Relaxed structures from a DFT study of Zr in place of Hf at the head-to-tail 90° domain wall on (011) in polar orthorhombic (Pca21) HfO2

They can include metastable forms and reference structures, such as a clean host or a free molecule. Learned potentials proposed many of the starting structures, and made any amorphous part.

The defect with the wall at one place (Hf87O176Zr), relaxed in r2SCAN+rVV10:
264
Lattice="7.1141 5.2312 0 0 10.4624 0 3.5564 -0.0795 39.3342" pbc="T T T"
O 1.436 3.367 0.294
O 1.436 8.598 0.294
O 4.856 3.725 0.764
O 1.601 6.049 0.812
O 4.856 8.956 0.764
O 1.601 11.281 0.812
Hf 6.674 7.952 0.857
Hf 6.674 13.184 0.857
Hf 3.157 2.462 0.955
O 5.03 6.361 0.999
Hf 3.157 7.694 0.956
O 5.029 11.592 0.999
O 6.776 9.685 2.123
O 6.776 14.916 2.123
O 2.944 4.054 2.499
O 2.944 9.286 2.499
Hf 4.828 5.036 2.618
O 7.153 7.098 2.611
Hf 4.828 10.267 2.618
O 7.153 12.329 2.611
Hf 1.323 5.395 2.77
O 3.185 6.653 2.769
Hf 1.323 10.626 2.77
O 3.185 11.884 2.769
O 4.95 8.535 3.861
O 4.95 13.766 3.861
O 1.14 3.803 4.338
O 5.426 5.916 4.347
O 1.139 9.034 4.338
O 5.426 11.147 4.347
Hf 2.992 2.771 4.408
Hf 2.992 8.002 4.408
O 1.413 1.203 4.617
O 1.413 6.434 4.617
Hf 6.645 7.669 4.556
Hf 6.646 12.9 4.556
O 3.17 4.517 5.621
O 3.17 9.748 5.621
O 3.663 7.141 6.116
O 6.447 9.235 6.12
O 3.663 12.372 6.117
O 6.447 14.466 6.12
Hf 1.193 5.045 6.197
Hf 1.193 10.276 6.197
Hf 4.859 5.385 6.321
Hf 4.859 10.617 6.32
O 6.726 6.612 6.401
O 6.726 11.843 6.401
O 1.381 3.295 7.399
O 1.381 8.527 7.399
O 4.654 3.82 7.898
O 1.887 5.907 7.898
O 4.654 9.051 7.898
O 1.887 11.139 7.898
Hf 6.51 8.002 7.978
Hf 6.51 13.233 7.979
Hf 3.073 2.434 8.101
Hf 3.073 7.665 8.101
O 4.933 6.439 8.179
O 4.933 11.671 8.179
O 6.707 4.523 9.174
O 6.707 9.754 9.174
O 2.868 3.999 9.681
O 7.208 7.14 9.677
O 2.868 9.231 9.681
O 7.208 12.371 9.677
Hf 4.722 5.052 9.755
Hf 4.722 10.283 9.755
Hf 1.284 5.385 9.88
Hf 1.284 10.616 9.88
O 3.145 6.613 9.962
O 3.145 11.844 9.961
O 4.915 3.302 10.963
O 4.915 8.533 10.963
Hf 2.933 2.765 11.538
O 1.085 3.819 11.453
O 5.417 5.91 11.454
Hf 2.933 7.996 11.537
O 1.085 9.05 11.453
O 5.417 11.142 11.455
O 1.356 1.206 11.741
O 1.355 6.437 11.741
Hf 6.609 7.671 11.661
Hf 6.609 12.903 11.662
O 3.123 4.492 12.792
O 3.123 9.722 12.793
O 3.623 1.887 13.232
O 6.425 4.005 13.233
O 3.623 7.119 13.231
O 6.425 9.237 13.233
Hf 8.254 10.291 13.319
Hf 8.254 15.522 13.319
Hf 4.833 5.367 13.444
Hf 4.833 10.599 13.443
O 6.662 6.625 13.512
O 6.662 11.856 13.514
O 8.427 8.566 14.574
O 8.427 13.798 14.574
O 1.737 0.742 15.011
O 4.72 3.775 15.018
O 1.739 5.974 15.011
O 4.721 9.005 15.019
Hf 6.5 7.946 15.13
Hf 6.5 13.179 15.131
Hf 3.044 2.479 15.201
Hf 3.044 7.711 15.2
O 4.889 6.384 15.303
O 4.889 11.615 15.305
O 6.69 4.377 16.582
O 6.691 9.607 16.584
O 2.912 4.095 16.652
O 2.913 9.325 16.654
Hf 4.686 5.053 16.915
O 7.049 7.015 16.854
Hf 4.688 10.282 16.914
O 7.055 12.248 16.853
O 3.011 1.477 17.007
Hf 8.42 5.354 17.014
O 3.016 6.708 17.007
Hf 8.421 10.587 17.014
O 4.9 3.341 18.181
O 4.901 8.575 18.194
O 8.591 8.912 18.646
O 8.587 14.143 18.646
O 4.753 6.025 18.696
Hf 6.775 7.903 18.745
O 4.764 11.267 18.684
Hf 6.769 13.138 18.743
Hf 3.178 2.429 18.837
Hf 3.176 7.657 18.839
O 8.416 6.316 18.881
O 8.422 11.547 18.882
O 6.671 4.412 20.01
O 6.685 9.639 20.012
O 3.391 4.019 20.383
O 3.375 9.244 20.386
Hf 8.614 4.997 20.505
O 6.303 7.055 20.504
Hf 8.627 10.229 20.507
O 6.312 12.292 20.505
O 3.142 1.389 20.647
Hf 5.013 5.356 20.656
O 3.151 6.615 20.652
Zr 5.017 10.579 20.653
O 8.498 8.498 21.751
O 8.496 13.729 21.756
O 5.193 3.761 22.224
O 8.024 5.875 22.239
O 5.191 8.982 22.234
O 8.026 11.107 22.238
Hf 3.339 2.729 22.297
Hf 3.337 7.959 22.299
Hf 6.805 7.626 22.449
Hf 6.803 12.86 22.45
O 4.919 6.389 22.505
O 4.917 11.627 22.51
O 3.162 4.474 23.509
O 3.163 9.706 23.512
O 2.667 1.869 24.006
O 6.998 3.963 24.011
O 2.669 7.099 24.008
O 7 9.193 24.011
Hf 5.138 5.003 24.086
Hf 5.138 10.232 24.088
Hf 8.587 5.343 24.212
Hf 8.588 10.574 24.213
O 6.719 6.569 24.292
O 6.72 11.799 24.293
O 4.95 3.251 25.287
O 4.951 8.483 25.291
O 4.442 5.863 25.788
O 8.792 9.01 25.79
O 4.442 11.095 25.789
O 8.791 14.241 25.79
Hf 6.934 7.96 25.87
Hf 6.934 13.192 25.87
Hf 3.257 2.39 25.991
Hf 3.257 7.622 25.993
O 8.51 6.397 26.071
O 8.51 11.628 26.071
O 6.736 4.484 27.062
O 6.736 9.715 27.062
O 3.465 3.953 27.57
Hf 8.722 5.006 27.647
O 6.23 7.1 27.568
O 3.465 9.184 27.571
Hf 8.723 10.238 27.647
O 6.229 12.332 27.568
Hf 5.043 5.344 27.771
Hf 5.043 10.575 27.77
O 3.182 1.337 27.853
O 3.182 6.568 27.853
O 8.521 8.482 28.841
O 8.521 13.713 28.841
O 5.252 3.781 29.349
O 8.016 5.864 29.347
O 5.252 9.012 29.349
O 8.016 11.096 29.347
Hf 3.395 2.727 29.426
Hf 3.396 7.959 29.427
O 4.969 6.398 29.632
Hf 6.83 7.622 29.551
O 4.969 11.629 29.632
Hf 6.83 12.853 29.551
O 3.195 4.481 30.621
O 3.195 9.712 30.621
O 7.035 3.955 31.131
O 9.806 7.099 31.126
O 7.035 9.187 31.131
O 9.806 12.33 31.126
Hf 5.181 5.009 31.205
Hf 5.181 10.24 31.205
Hf 8.618 5.343 31.33
Hf 8.618 10.574 31.33
O 6.757 6.569 31.412
O 6.757 11.8 31.412
O 4.986 3.259 32.412
O 4.986 8.49 32.412
O 4.482 5.867 32.904
O 8.815 9.008 32.903
O 4.482 11.098 32.903
O 8.815 14.239 32.903
Hf 6.968 7.953 32.987
Hf 6.969 13.185 32.988
Hf 3.291 2.398 33.111
Hf 3.292 7.63 33.111
O 8.545 6.395 33.191
O 8.545 11.626 33.191
O 6.776 4.448 34.244
O 6.776 9.679 34.244
O 3.474 3.963 34.682
O 6.275 7.076 34.681
O 3.474 9.194 34.682
O 6.275 12.307 34.681
Hf 8.759 5.018 34.77
Hf 8.759 10.249 34.77
Hf 5.066 5.325 34.894
Hf 5.066 10.556 34.894
O 3.238 1.351 34.962
O 3.238 6.583 34.963
O 8.585 8.525 36.025
O 8.585 13.756 36.024
O 5.173 3.73 36.469
O 8.162 5.934 36.46
O 5.173 8.961 36.469
O 8.162 11.165 36.461
Hf 3.396 2.672 36.581
Hf 6.853 7.67 36.649
Hf 3.396 7.903 36.581
Hf 6.853 12.901 36.649
O 5.007 6.34 36.754
O 5.007 11.571 36.754
O 10.316 9.562 38.04
O 10.316 14.793 38.041
O 6.983 4.056 38.098
O 6.983 9.287 38.099
O 9.961 6.971 38.306
O 9.961 12.202 38.306
Hf 5.208 5.007 38.364
Hf 5.208 10.238 38.364
Hf 8.587 5.317 38.465
O 6.884 6.671 38.455
Hf 8.587 10.548 38.465
O 6.884 11.902 38.455

The defect with the wall at one place (Hf87O176Zr), relaxed in r2SCAN+rVV10:
264
Lattice="7.1141 5.2312 0 0 10.4624 0 3.5564 -0.0795 39.3342" pbc="T T T"
O 1.442 3.364 0.303
O 1.441 8.595 0.303
O 4.863 3.721 0.772
O 1.605 6.047 0.821
O 4.863 8.952 0.772
O 1.605 11.278 0.821
Hf 6.68 7.948 0.867
Hf 6.68 13.179 0.867
Hf 3.164 2.459 0.964
O 5.036 6.357 1.008
Hf 3.164 7.691 0.964
O 5.036 11.588 1.008
O 6.784 9.681 2.132
O 6.784 14.912 2.132
O 2.952 4.051 2.508
O 2.952 9.283 2.508
Hf 4.836 5.032 2.627
O 7.16 7.093 2.621
Hf 4.836 10.263 2.627
O 7.16 12.325 2.621
Hf 1.33 5.391 2.779
O 3.192 6.649 2.777
Hf 1.33 10.622 2.779
O 3.193 11.881 2.777
O 4.958 8.531 3.87
O 4.958 13.762 3.87
O 1.149 3.799 4.347
O 1.149 9.03 4.347
Hf 3.002 2.767 4.417
O 5.435 5.911 4.356
Hf 3.002 7.998 4.417
O 5.435 11.143 4.356
O 1.423 1.199 4.626
O 1.423 6.43 4.626
Hf 6.654 7.665 4.566
Hf 6.654 12.896 4.566
O 3.18 4.514 5.629
O 3.18 9.745 5.629
O 3.675 7.138 6.125
O 6.457 9.231 6.129
O 3.675 12.369 6.126
O 6.457 14.462 6.129
Hf 1.203 5.041 6.206
Hf 1.203 10.272 6.206
Hf 4.869 5.382 6.33
Hf 4.869 10.613 6.33
O 6.737 6.608 6.41
O 6.737 11.839 6.41
O 1.392 3.29 7.406
O 1.392 8.521 7.406
O 4.665 3.818 7.908
O 1.901 5.902 7.906
O 4.665 9.049 7.908
O 1.901 11.134 7.906
Hf 6.522 7.999 7.987
Hf 6.522 13.23 7.988
Hf 3.086 2.429 8.11
Hf 3.086 7.66 8.11
O 4.946 6.436 8.189
O 4.946 11.667 8.189
O 6.721 4.523 9.179
O 6.721 9.754 9.179
O 2.877 3.992 9.688
O 7.227 7.139 9.685
O 2.877 9.223 9.688
O 7.227 12.37 9.685
Hf 4.734 5.045 9.764
Hf 4.734 10.276 9.764
Hf 1.299 5.382 9.889
Hf 1.299 10.614 9.888
O 3.16 6.607 9.97
O 3.161 11.838 9.97
O 4.935 3.289 10.957
O 4.935 8.521 10.957
Hf 2.947 2.766 11.544
O 1.09 3.82 11.466
O 5.441 5.903 11.464
Hf 2.947 7.998 11.544
O 1.09 9.051 11.466
O 5.441 11.135 11.464
O 1.373 1.205 11.749
O 1.373 6.436 11.749
Hf 6.626 7.66 11.668
Hf 6.627 12.892 11.668
O 3.147 4.52 12.737
O 3.148 9.752 12.738
O 3.651 1.907 13.243
O 6.421 3.994 13.247
O 3.651 7.138 13.243
O 6.421 9.225 13.247
Hf 8.275 10.278 13.322
Hf 8.276 15.51 13.322
Hf 4.839 5.382 13.447
Hf 4.839 10.614 13.447
O 6.7 6.607 13.529
O 6.699 11.839 13.529
O 1.357 3.297 14.527
O 1.357 8.529 14.527
O 1.861 0.674 15.022
O 4.64 3.816 15.019
O 1.862 5.905 15.02
O 4.641 9.047 15.021
Hf 6.488 7.991 15.103
Hf 6.488 13.224 15.104
Hf 3.051 2.437 15.229
Hf 3.05 7.667 15.227
O 4.912 6.434 15.308
O 4.912 11.666 15.309
O 6.68 4.489 16.357
O 6.68 9.719 16.357
O 2.867 4.001 16.798
O 7.18 7.116 16.798
O 2.868 9.23 16.801
O 7.187 12.349 16.795
Hf 4.697 5.056 16.886
Hf 4.696 10.287 16.884
Hf 8.389 5.364 17.011
Hf 8.389 10.595 17.009
O 3.105 1.388 17.082
O 3.107 6.621 17.079
O 4.87 3.332 18.14
O 4.87 8.572 18.156
O 5.296 5.973 18.577
O 8.278 9.004 18.584
O 5.311 11.207 18.567
O 8.275 14.234 18.583
Hf 2.943 2.714 18.699
Hf 2.94 7.942 18.697
Hf 6.604 7.707 18.768
Hf 6.603 12.938 18.767
O 8.445 6.38 18.871
O 8.451 11.611 18.87
O 3.138 4.377 20.148
O 3.121 9.605 20.147
O 6.467 4.089 20.22
O 6.486 9.313 20.233
O 3.49 1.788 20.423
O 3.498 7.016 20.423
Hf 8.238 5.048 20.483
Hf 8.253 10.282 20.485
Hf 4.866 5.355 20.582
O 6.573 6.704 20.575
Zr 4.864 10.571 20.58
O 6.585 11.937 20.575
O 8.467 8.563 21.754
O 8.46 13.795 21.751
O 5.039 3.679 22.218
O 5.035 8.899 22.228
Hf 3.223 2.674 22.317
O 8.306 6.013 22.265
Hf 3.215 7.897 22.319
O 8.324 11.25 22.265
Hf 6.744 7.654 22.407
Hf 6.739 12.885 22.407
O 4.867 6.311 22.452
O 4.87 11.549 22.456
O 3.123 4.405 23.584
O 3.12 9.636 23.579
O 6.952 4.013 23.954
O 6.953 9.245 23.952
O 2.75 1.817 24.071
Hf 5.07 4.992 24.074
O 2.753 7.047 24.076
Hf 5.068 10.22 24.073
Hf 8.574 5.35 24.225
O 6.715 6.612 24.22
Hf 8.576 10.581 24.227
O 6.719 11.841 24.219
O 4.95 3.259 25.318
O 4.95 8.492 25.321
O 4.479 5.871 25.806
O 8.758 8.987 25.794
O 4.477 11.102 25.804
O 8.759 14.218 25.794
Hf 6.906 7.956 25.865
Hf 6.906 13.187 25.864
Hf 3.255 2.392 26.014
Hf 3.255 7.623 26.017
O 8.485 6.387 26.073
O 8.486 11.618 26.074
O 6.73 4.47 27.078
O 6.73 9.701 27.079
O 3.453 3.959 27.576
O 6.239 7.095 27.574
O 3.452 9.19 27.578
O 6.238 12.326 27.574
Hf 8.706 4.999 27.654
Hf 8.706 10.23 27.654
Hf 5.042 5.34 27.779
Hf 5.041 10.571 27.777
O 3.173 1.335 27.858
O 3.174 6.565 27.86
O 8.52 8.481 28.858
O 8.52 13.712 28.858
Hf 3.389 2.724 29.436
O 5.246 3.774 29.356
O 8.014 5.861 29.356
Hf 3.389 7.956 29.437
O 5.246 9.005 29.356
O 8.014 11.093 29.356
O 4.967 6.394 29.637
Hf 6.827 7.619 29.559
O 4.967 11.624 29.636
Hf 6.827 12.85 29.559
O 3.193 4.477 30.633
O 3.193 9.708 30.633
O 7.032 3.954 31.139
O 9.807 7.094 31.135
O 7.032 9.185 31.139
O 9.807 12.325 31.135
Hf 5.178 5.006 31.213
Hf 5.178 10.237 31.213
Hf 8.616 5.339 31.339
Hf 8.616 10.57 31.339
O 6.755 6.567 31.42
O 6.755 11.798 31.419
O 4.985 3.256 32.422
O 4.985 8.488 32.422
O 4.483 5.865 32.913
O 8.814 9.004 32.911
O 4.483 11.096 32.913
O 8.814 14.235 32.911
Hf 6.968 7.95 32.996
Hf 6.968 13.181 32.996
Hf 3.291 2.395 33.12
Hf 3.292 7.626 33.12
O 8.544 6.391 33.2
O 8.544 11.622 33.2
O 6.777 4.444 34.253
O 6.777 9.675 34.253
O 3.475 3.96 34.691
O 6.277 7.072 34.69
O 3.475 9.191 34.691
O 6.277 12.303 34.69
Hf 8.76 5.014 34.778
Hf 8.76 10.245 34.778
Hf 5.067 5.321 34.903
Hf 5.067 10.553 34.903
O 3.239 1.348 34.971
O 3.239 6.579 34.972
O 8.588 8.521 36.034
O 8.588 13.752 36.033
O 5.177 3.727 36.478
O 8.165 5.93 36.469
O 5.177 8.958 36.478
O 8.165 11.161 36.47
Hf 3.4 2.669 36.59
Hf 3.4 7.9 36.59
Hf 6.856 7.666 36.658
Hf 6.856 12.897 36.658
O 5.011 6.336 36.763
O 5.01 11.568 36.763
O 10.321 9.559 38.048
O 10.321 14.79 38.048
O 6.988 4.051 38.108
O 6.987 9.282 38.109
O 9.964 6.968 38.314
O 9.964 12.2 38.315
Hf 5.213 5.004 38.374
Hf 5.213 10.235 38.374
Hf 8.592 5.312 38.474
O 6.888 6.666 38.464
Hf 8.592 10.544 38.474
O 6.888 11.897 38.464

The defect with the wall at one place (Hf87O176Zr), relaxed in r2SCAN+rVV10:
264
Lattice="7.1141 5.2312 0 0 10.4624 0 3.5564 -0.0795 39.3342" pbc="T T T"
O 1.426 3.364 0.303
O 1.425 8.595 0.303
O 4.848 3.722 0.771
O 1.589 6.047 0.82
O 4.848 8.953 0.771
O 1.588 11.278 0.82
Hf 6.665 7.948 0.866
Hf 6.665 13.179 0.866
Hf 3.148 2.46 0.963
O 5.021 6.357 1.007
Hf 3.148 7.691 0.963
O 5.021 11.589 1.007
O 6.769 9.681 2.132
O 6.769 14.913 2.132
O 2.938 4.052 2.507
O 2.939 9.283 2.507
Hf 4.822 5.033 2.627
O 7.147 7.094 2.621
Hf 4.822 10.264 2.626
O 7.147 12.325 2.621
Hf 1.316 5.391 2.778
O 3.179 6.65 2.776
Hf 1.316 10.622 2.778
O 3.179 11.881 2.776
O 4.946 8.531 3.869
O 4.946 13.762 3.869
O 1.137 3.799 4.346
O 1.137 9.031 4.346
Hf 2.99 2.767 4.416
O 5.423 5.912 4.356
Hf 2.99 7.998 4.417
O 5.423 11.143 4.356
O 1.411 1.2 4.625
O 1.411 6.431 4.625
Hf 6.642 7.666 4.565
Hf 6.642 12.897 4.565
O 3.169 4.514 5.628
O 3.169 9.746 5.628
O 3.665 7.139 6.125
O 6.447 9.232 6.129
O 3.665 12.37 6.125
O 6.447 14.463 6.129
Hf 1.193 5.041 6.205
Hf 1.193 10.273 6.205
Hf 4.859 5.382 6.33
Hf 4.859 10.614 6.33
O 6.726 6.608 6.41
O 6.727 11.839 6.41
O 1.383 3.29 7.405
O 1.383 8.521 7.404
O 4.656 3.818 7.908
O 1.893 5.902 7.906
O 4.656 9.05 7.908
O 1.893 11.134 7.906
Hf 6.513 8 7.987
Hf 6.513 13.231 7.987
Hf 3.077 2.429 8.109
Hf 3.076 7.66 8.109
O 4.938 6.436 8.189
O 4.938 11.668 8.189
O 6.713 4.524 9.178
O 6.713 9.755 9.178
O 2.869 3.992 9.687
O 7.222 7.14 9.684
O 2.869 9.223 9.687
O 7.222 12.371 9.684
Hf 4.726 5.045 9.764
Hf 4.726 10.276 9.764
Hf 1.292 5.383 9.888
Hf 1.292 10.614 9.888
O 3.154 6.607 9.97
O 3.154 11.838 9.97
O 4.929 3.288 10.954
O 4.929 8.52 10.954
Hf 2.941 2.768 11.543
O 1.083 3.822 11.466
O 5.438 5.903 11.463
Hf 2.941 7.999 11.543
O 1.083 9.053 11.466
O 5.437 11.134 11.463
O 1.369 1.206 11.749
O 1.368 6.437 11.749
Hf 6.621 7.66 11.667
Hf 6.621 12.891 11.667
O 3.144 4.524 12.732
O 3.144 9.756 12.733
O 3.653 1.91 13.242
O 6.412 3.991 13.244
O 3.653 7.141 13.241
O 6.412 9.222 13.245
Hf 8.269 10.276 13.322
Hf 8.27 15.508 13.322
Hf 4.836 5.383 13.446
Hf 4.836 10.615 13.445
O 6.698 6.606 13.528
O 6.698 11.837 13.528
O 1.359 3.288 14.513
O 1.359 8.52 14.511
O 1.867 0.671 15.021
O 4.628 3.821 15.023
O 1.868 5.902 15.02
O 4.628 9.052 15.024
Hf 6.485 7.997 15.101
Hf 6.485 13.229 15.101
Hf 3.051 2.43 15.226
Hf 3.05 7.66 15.224
O 4.912 6.437 15.306
O 4.912 11.669 15.307
O 6.687 4.522 16.293
O 6.687 9.752 16.292
O 2.847 3.995 16.804
O 7.191 7.139 16.801
O 2.846 9.223 16.806
O 7.197 12.372 16.797
Hf 4.702 5.048 16.88
Hf 4.7 10.278 16.877
Hf 8.378 5.382 17.005
Hf 8.378 10.613 17.003
O 3.125 1.376 17.087
O 3.127 6.608 17.086
O 4.897 3.299 18.086
O 4.897 8.535 18.096
O 5.402 5.908 18.579
O 8.182 9.049 18.576
O 5.412 11.143 18.567
O 8.18 14.279 18.577
Hf 2.914 2.762 18.662
Hf 2.912 7.989 18.661
Hf 6.593 7.668 18.788
Hf 6.594 12.9 18.785
O 8.452 6.434 18.867
O 8.455 11.665 18.864
O 3.109 4.491 19.914
O 3.096 9.718 19.915
O 3.604 1.891 20.358
O 6.409 4.001 20.359
Hf 8.234 5.057 20.447
O 3.609 7.117 20.358
O 6.424 9.226 20.363
Hf 8.244 10.289 20.446
Hf 4.819 5.364 20.57
O 6.647 6.62 20.639
Zr 4.815 10.586 20.567
O 6.657 11.856 20.638
O 8.42 8.565 21.706
O 8.417 13.795 21.701
O 4.712 3.768 22.146
O 8.838 5.972 22.138
O 8.843 11.2 22.139
O 4.717 8.989 22.158
Hf 3.035 2.476 22.331
Hf 3.034 7.704 22.329
Hf 6.496 7.937 22.262
Hf 6.492 13.171 22.258
O 4.88 6.374 22.431
O 4.883 11.612 22.437
O 6.686 4.369 23.714
O 6.687 9.599 23.719
O 2.907 4.09 23.782
O 2.905 9.322 23.777
Hf 4.683 5.044 24.043
O 7.044 7.007 23.986
Hf 4.682 10.273 24.044
O 7.049 12.241 23.982
O 3.006 1.472 24.135
Hf 8.416 5.351 24.144
O 3.007 6.704 24.135
Hf 8.417 10.583 24.144
O 4.899 3.324 25.307
O 4.897 8.556 25.31
O 4.74 6.008 25.825
O 8.59 8.908 25.779
O 4.742 11.24 25.824
O 8.591 14.14 25.777
Hf 6.773 7.905 25.873
Hf 6.773 13.135 25.872
Hf 3.177 2.419 25.967
O 8.418 6.314 26.012
Hf 3.177 7.649 25.969
O 8.419 11.545 26.012
O 6.673 4.406 27.138
O 6.673 9.637 27.139
O 3.39 4.011 27.512
O 3.39 9.242 27.512
Hf 8.621 4.991 27.632
O 6.301 7.049 27.628
Hf 8.621 10.222 27.632
O 6.301 12.28 27.627
O 3.152 1.378 27.78
Hf 5.013 5.349 27.783
O 3.152 6.608 27.781
Hf 5.013 10.581 27.782
O 8.502 8.491 28.879
O 8.502 13.723 28.879
Hf 3.344 2.723 29.422
O 5.196 3.755 29.351
O 8.03 5.871 29.363
Hf 3.344 7.955 29.423
O 5.196 8.986 29.351
O 8.03 11.102 29.363
O 4.925 6.387 29.63
Hf 6.806 7.624 29.572
O 4.925 11.618 29.63
Hf 6.806 12.855 29.572
O 3.17 4.466 30.64
O 3.17 9.698 30.64
O 7.001 3.962 31.136
O 9.797 7.091 31.132
O 7.001 9.194 31.136
O 9.797 12.323 31.132
Hf 5.144 5.002 31.211
Hf 5.144 10.234 31.211
Hf 8.596 5.338 31.336
Hf 8.596 10.569 31.336
O 6.729 6.568 31.416
O 6.729 11.799 31.416
O 4.965 3.258 32.43
O 4.965 8.49 32.429
O 4.463 5.865 32.912
O 8.79 9 32.909
O 4.463 11.096 32.912
O 8.79 14.231 32.909
Hf 6.943 7.95 32.996
Hf 6.943 13.181 32.996
Hf 3.269 2.395 33.118
Hf 3.27 7.627 33.118
O 8.524 6.39 33.195
O 8.524 11.621 33.195
O 6.757 4.442 34.256
O 6.757 9.673 34.256
O 3.453 3.961 34.69
O 6.26 7.069 34.689
O 3.453 9.192 34.69
O 6.26 12.3 34.689
Hf 8.739 5.015 34.777
Hf 8.739 10.246 34.777
Hf 5.047 5.321 34.901
Hf 5.047 10.552 34.902
O 3.219 1.349 34.969
O 3.219 6.581 34.969
O 8.569 8.522 36.034
O 8.569 13.753 36.034
O 5.158 3.726 36.476
O 8.149 5.93 36.469
O 5.158 8.957 36.476
O 8.149 11.162 36.469
Hf 3.38 2.668 36.589
Hf 3.38 7.899 36.589
Hf 6.837 7.666 36.658
Hf 6.837 12.897 36.657
O 4.992 6.335 36.761
O 4.992 11.567 36.761
O 10.304 9.559 38.048
O 10.303 14.79 38.048
O 6.97 4.051 38.107
O 6.97 9.282 38.107
O 9.949 6.968 38.314
O 9.949 12.199 38.315
Hf 5.195 5.004 38.373
Hf 5.195 10.235 38.373
Hf 8.575 5.312 38.474
O 6.871 6.666 38.463
Hf 8.575 10.543 38.474
O 6.871 11.897 38.463
